Relaxed crystal structures

Zr2SiAsSe2 (P-4m2), relaxed in rev-vdW-DF2:
{"group": "P-4m2", "cell": {"a": 3.71, "c": 8.274}, "sites": [["Zr", "2g", 0, 0.5, 0.2551], ["Si", "1a", 0, 0, 0], ["As", "1b", 0.5, 0.5, 0], ["Se", "2g", 0, 0.5, 0.6215]]}

Zr3As2Se2 (R-3m), relaxed in rev-vdW-DF2:
{"group": "R-3m", "cell": {"a": 3.808, "c": 37.291}, "sites": [["Zr", "3a", 0, 0, 0], ["Zr", "6c", 0, 0, 0.4186], ["As", "6c", 0, 0, 0.2908], ["Se", "6c", 0, 0, 0.1276]]}

AsSe (Cmcm), relaxed in rev-vdW-DF2:
{"group": "Cmcm", "cell": {"a": 4.094, "b": 10.829, "c": 3.945}, "sites": [["As", "4c", 0, 0.3703, 0.25], ["Se", "4c", 0, 0.1395, 0.25]]}

AsSe (I4/mmm), relaxed in rev-vdW-DF2:
{"group": "I4/mmm", "cell": {"a": 3.713, "c": 13.56}, "sites": [["As", "4e", 0, 0, 0.0945], ["Se", "4e", 0, 0, 0.362]]}

ZrAsSe (Immm), relaxed in rev-vdW-DF2:
{"group": "Immm", "cell": {"a": 3.652, "b": 12.781, "c": 5.247}, "sites": [["Zr", "4h", 0, 0.1316, 0.5], ["As", "4j", 0.5, 0, 0.2384], ["Se", "4g", 0, 0.2084, 0]]}

SiAs2Se4 (Pccm), relaxed in rev-vdW-DF2:
{"group": "Pccm", "cell": {"a": 11.021, "b": 5.744, "c": 5.898}, "sites": [["Si", "2e", 0, 0, 0.25], ["Se", "4q", 0.1104, 0.227, 0], ["As", "4q", 0.3971, 0.2428, 0], ["Se", "4q", 0.3834, 0.7768, 0]]}

ZrSiSe (P4/nmm), relaxed in rev-vdW-DF2:
{"group": "P4/nmm", "origin": 1, "cell": {"a": 3.622, "c": 8.444}, "sites": [["Si", "2a", 0, 0, 0], ["Zr", "2c", 0, 0.5, 0.2549], ["Se", "2c", 0, 0.5, 0.6233]]}

AsSe2 (P-3m1), relaxed in rev-vdW-DF2:
{"group": "P-3m1", "cell": {"a": 3.649, "c": 5.928}, "sites": [["As", "1a", 0, 0, 0], ["Se", "2d", "1/3", "2/3", 0.2699]]}

Zr7Se12 (P-31m), relaxed in rev-vdW-DF2:
{"group": "P-31m", "cell": {"a": 6.49, "c": 12.517}, "sites": [["Zr", "1a", 0, 0, 0], ["Zr", "2e", 0, 0, 0.2512], ["Zr", "4h", "1/3", "2/3", 0.2594], ["Se", "6k", 0.3443, 0, 0.1215], ["Se", "6k", 0.6686, 0, 0.3834]]}

Zr2As3Se7 (P21/m), no spin, relaxed in rev-vdW-DF2:
{"group": "P2_1/m", "cell": {"a": 13.068, "b": 3.811, "c": 11.918, "beta": 89.26}, "sites": [["As", "2e", 0.0562, 0.25, 0.0374], ["As", "2e", 0.4113, 0.25, 0.0972], ["As", "2e", 0.7293, 0.25, 0.1275], ["Se", "2e", 0.1374, 0.25, 0.8497], ["Se", "2e", 0.4399, 0.25, 0.8876], ["Se", "2e", 0.7373, 0.25, 0.922], ["Zr", "2e", 0.1252, 0.25, 0.4921], ["Zr", "2e", 0.6245, 0.25, 0.5056], ["Se", "2e", 0.2911, 0.25, 0.6281], ["Se", "2e", 0.7893, 0.25, 0.6408], ["Se", "2e", 0.4629, 0.25, 0.3626], ["Se", "2e", 0.9551, 0.25, 0.3697]]}

As2Se (C2/m), relaxed in rev-vdW-DF2:
{"group": "C2/m", "cell": {"a": 11.045, "b": 3.852, "c": 13.353, "beta": 93.95}, "sites": [["As", "4i", 0.283, 0, 0.0613], ["As", "4i", 0.3681, 0, 0.4423], ["As", "4i", 0.3774, 0, 0.7415], ["As", "4i", 0.1445, 0, 0.4277], ["Se", "4i", 0.0789, 0, 0.1211], ["Se", "4i", 0.1668, 0, 0.739]]}

SiAs2Se4 (P2/m), no spin, relaxed in rev-vdW-DF2:
{"group": "P2/m", "cell": {"a": 10.898, "b": 5.901, "c": 5.719, "beta": 90.91}, "sites": [["Si", "2i", 0, 0.2499, 0], ["Se", "2m", 0.1109, 0, 0.2331], ["Se", "2n", 0.8892, 0.5, 0.2257], ["As", "2m", 0.4006, 0, 0.2576], ["As", "2n", 0.4019, 0.5, 0.7633], ["Se", "2m", 0.3798, 0, 0.789], ["Se", "2n", 0.379, 0.5, 0.2889]]}

Si3As2Se8 (Pccm), relaxed in rev-vdW-DF2:
{"group": "Pccm", "cell": {"a": 20.694, "b": 5.75, "c": 5.857}, "sites": [["Si", "2e", 0, 0, 0.25], ["Si", "4j", 0.2346, 0.5, 0.25], ["Se", "4q", 0.0595, 0.2253, 0], ["Se", "4q", 0.1757, 0.7256, 0], ["Se", "4q", 0.2933, 0.2707, 0], ["As", "4q", 0.445, 0.2551, 0], ["Se", "4q", 0.4374, 0.7248, 0]]}
